Relaxed surfaces of BeO (Pnma)

Miller indices refer to the conventional cell with roughly a = 9.4 Å, b = 2.7 Å, c = 4.6 Å. A slab's termination, or an adsorbate's site, needn't be the most stable one. Unless it was free, the lattice is the bulk crystal's, which may come from another functional.

A (001) slab (24 Be and 24 O atoms), relaxed in r2SCAN+rVV10:
48
Lattice="2.7156 0 0 0 9.3136 0 0 0 25.3027" pbc="T T F"
O 2.037 6.608 6.926
O 0.679 8.953 6.936
Be 2.037 0.3 7.024
Be 0.679 2.719 7.09
O 2.037 1.932 7.249
O 0.679 4.232 7.183
Be 0.679 7.351 7.239
Be 2.037 5.136 7.286
Be 2.037 1.915 9.039
Be 0.679 4.294 9.036
O 2.037 5.053 9.176
O 0.679 7.362 9.165
O 2.037 0.408 9.467
O 0.679 2.708 9.473
Be 2.037 6.61 9.636
Be 0.679 8.849 9.622
Be 0.679 2.733 11.196
Be 2.037 0.411 11.252
O 2.037 6.608 11.369
O 0.679 8.907 11.396
O 2.037 1.954 11.71
O 0.679 4.244 11.694
Be 2.037 5.087 11.841
Be 0.679 7.371 11.893
Be 2.037 1.942 13.409
Be 0.679 4.227 13.462
O 2.037 5.07 13.609
O 0.679 7.36 13.593
O 2.037 0.407 13.906
O 0.679 2.705 13.934
Be 2.037 6.581 14.107
Be 0.679 8.903 14.051
Be 2.037 0.465 15.681
Be 0.679 2.704 15.667
O 2.037 6.606 15.83
O 0.679 8.906 15.836
O 2.037 1.951 16.138
O 0.679 4.261 16.127
Be 2.037 5.02 16.267
Be 0.679 7.399 16.264
Be 0.679 4.178 18.017
Be 2.037 1.963 18.064
O 2.037 5.081 18.12
O 0.679 7.382 18.053
Be 2.037 6.595 18.213
Be 0.679 9.013 18.278
O 2.037 0.361 18.367
O 0.679 2.706 18.376

A (100) slab (16 Be and 16 O atoms), relaxed in r2SCAN+rVV10 with the first 16 atoms held:
32
Lattice="2.7156 0 0 0 4.4518 0 0 0 30.5426" pbc="T T F"
Be 2.037 1.431 11.367
O 2.037 3.177 11.377
O 0.679 1.275 12.206
Be 0.679 3.02 12.216
Be 0.679 0.736 13.721
O 0.679 3.527 13.743
O 2.037 1.301 14.497
Be 2.037 2.962 14.519
Be 2.037 0.794 16.024
O 2.037 3.5 16.034
O 0.679 0.951 16.863
Be 0.679 3.657 16.873
Be 0.679 1.49 18.378
O 0.679 3.151 18.4
O 2.037 0.925 19.154
Be 2.037 3.715 19.176
O 2.037 3.604 6.852
Be 2.037 0.629 7.072
O 0.679 1.342 7.437
Be 0.679 3.02 7.395
Be 0.679 1.528 9.127
O 0.679 3.141 9.13
O 2.037 0.919 9.815
Be 2.037 3.698 9.839
Be 2.037 1.387 20.695
O 2.037 3.2 20.702
O 0.679 1.277 21.514
Be 0.679 3.009 21.501
Be 0.679 0.767 23.14
O 0.679 3.525 23.102
Be 2.037 2.824 23.569
O 2.037 1.335 23.763

A (100) slab (48 Be and 48 O atoms), relaxed in r2SCAN+rVV10 with the first 48 atoms held:
96
Lattice="4.4518 0 0 0 8.1468 0 0 0 30.5426" pbc="T T F"
Be 1.431 0.679 11.367
O 3.177 0.679 11.377
Be 1.431 3.395 11.367
O 3.177 3.395 11.377
Be 1.431 6.11 11.367
O 3.177 6.11 11.377
O 1.275 2.037 12.206
Be 3.02 2.037 12.216
O 1.275 4.752 12.206
Be 3.02 4.752 12.216
O 1.275 7.468 12.206
Be 3.02 7.468 12.216
Be 0.736 2.037 13.721
O 3.527 2.037 13.743
Be 0.736 4.752 13.721
O 3.527 4.752 13.743
Be 0.736 7.468 13.721
O 3.527 7.468 13.743
O 1.301 0.679 14.497
Be 2.962 0.679 14.519
O 1.301 3.395 14.497
Be 2.962 3.395 14.519
O 1.301 6.11 14.497
Be 2.962 6.11 14.519
Be 0.794 0.679 16.024
O 3.5 0.679 16.034
Be 0.794 3.395 16.024
O 3.5 3.395 16.034
Be 0.794 6.11 16.024
O 3.5 6.11 16.034
O 0.951 2.037 16.863
Be 3.657 2.037 16.873
O 0.951 4.752 16.863
Be 3.657 4.752 16.873
O 0.951 7.468 16.863
Be 3.657 7.468 16.873
Be 1.49 2.037 18.378
O 3.151 2.037 18.4
Be 1.49 4.752 18.378
O 3.151 4.752 18.4
Be 1.49 7.468 18.378
O 3.151 7.468 18.4
O 0.925 0.679 19.154
Be 3.715 0.679 19.176
O 0.925 3.395 19.154
Be 3.715 3.395 19.176
O 0.925 6.11 19.154
Be 3.715 6.11 19.176
O 3.605 0.679 6.852
O 3.605 3.395 6.852
O 3.605 6.11 6.852
Be 0.631 0.679 7.072
Be 0.631 3.395 7.072
Be 0.631 6.11 7.072
O 1.344 2.037 7.437
Be 3.022 2.037 7.395
O 1.344 4.752 7.437
Be 3.022 4.752 7.395
O 1.344 7.468 7.437
Be 3.022 7.468 7.395
Be 1.529 2.037 9.126
O 3.143 2.037 9.129
Be 1.529 4.752 9.126
O 3.143 4.752 9.129
Be 1.529 7.468 9.126
O 3.143 7.468 9.129
O 0.92 0.679 9.815
Be 3.699 0.679 9.839
O 0.92 3.395 9.815
Be 3.699 3.395 9.839
O 0.92 6.11 9.815
Be 3.699 6.11 9.839
Be 1.41 3.385 20.691
O 3.197 3.383 20.703
Be 1.41 6.12 20.691
O 3.197 6.122 20.703
Be 0.785 0.679 20.789
O 3.55 0.679 20.79
O 1.318 2.004 21.509
Be 2.982 2 21.491
O 1.284 4.752 21.507
Be 3.017 4.752 21.497
O 1.318 7.5 21.509
Be 2.982 7.505 21.491
O 3.536 2.036 23.113
Be 0.778 4.752 23.13
O 3.537 4.752 23.095
O 3.536 7.469 23.113
Be 0.778 2.039 23.163
Be 0.778 7.466 23.163
Be 2.836 0.679 23.584
Be 2.839 3.394 23.564
Be 2.839 6.11 23.564
O 1.344 0.679 23.781
O 1.349 3.397 23.757
O 1.349 6.107 23.757
